Relaxed structures from a DFT study of gaseous Cu(dmap)2; name: bis(1-dimethylamino-2-propoxo)copper

They can include metastable forms and fragments. An ion may have rearranged or come apart. Learned potentials proposed many of the starting structures.

The cation of Cu(dmap)2 (10 C, 1 Cu, 24 H, 2 N and 2 O atoms, charge +1, singlet), relaxed in ωB97X-D3(BJ):
39
pbc="F F F"
Cu -0.007 0.071 0.007
O 0.999 0.32 -1.449
C 2.38 0.078 -1.227
C 3.195 0.773 -2.307
C 2.674 0.595 0.168
N 1.599 0.076 1.072
C 1.842 -1.333 1.469
C 1.463 0.922 2.278
H 2.586 -1.009 -1.274
H 2.902 0.393 -3.297
H 3.017 1.859 -2.285
H 4.27 0.583 -2.17
H 2.597 1.691 0.167
H 3.662 0.307 0.565
H 1.942 -1.963 0.576
H 2.77 -1.393 2.059
H 0.993 -1.676 2.074
H 2.414 0.91 2.834
H 0.651 0.532 2.901
H 1.231 1.952 1.975
O -1.014 -0.153 1.466
C -2.33 -0.603 1.175
C -3.24 -0.299 2.355
C -2.742 0.11 -0.098
N -1.605 -0.013 -1.066
C -1.591 -1.336 -1.737
C -1.649 1.065 -2.078
H -2.325 -1.698 1.005
H -3.272 0.784 2.548
H -2.863 -0.803 3.256
H -4.263 -0.659 2.163
H -2.871 1.18 0.117
H -3.665 -0.275 -0.562
H -0.704 -1.392 -2.38
H -2.502 -1.449 -2.345
H -1.558 -2.137 -0.987
H -0.79 0.962 -2.75
H -2.591 0.987 -2.645
H -1.606 2.039 -1.575

The anion of Cu(dmap)2 (10 C, 1 Cu, 24 H, 2 N and 2 O atoms, charge -1, singlet), relaxed in ωB97X-D3(BJ):
39
pbc="F F F"
Cu -1.365 -0.801 -0.986
O -0.635 -2.48 -1.25
C 0.256 -3.122 -0.428
C 0.769 -4.4 -1.117
C 1.478 -2.267 -0.037
N 1.173 -1.044 0.696
C 0.48 -1.285 1.944
C 2.361 -0.243 0.898
H -0.221 -3.462 0.528
H 1.444 -4.989 -0.47
H -0.093 -5.027 -1.394
H 1.303 -4.134 -2.045
H 1.986 -1.974 -0.972
H 2.191 -2.896 0.553
H 0.302 -0.327 2.457
H 1.057 -1.947 2.633
H -0.498 -1.747 1.751
H 3.113 -0.744 1.553
H 2.841 -0.036 -0.071
H 2.095 0.725 1.355
O -2.207 0.854 -1.007
C -2.129 1.71 0.073
C -2.792 1.126 1.334
C -0.68 2.114 0.415
N 0.106 2.788 -0.619
C 0.541 1.935 -1.717
C -0.504 4.006 -1.109
H -2.687 2.649 -0.165
H -2.255 0.214 1.648
H -3.829 0.838 1.1
H -2.804 1.841 2.179
H -0.139 1.193 0.684
H -0.686 2.776 1.305
H -0.269 1.702 -2.432
H 0.902 0.977 -1.317
H 1.37 2.433 -2.254
H -1.402 3.829 -1.738
H 0.228 4.567 -1.718
H -0.802 4.646 -0.26
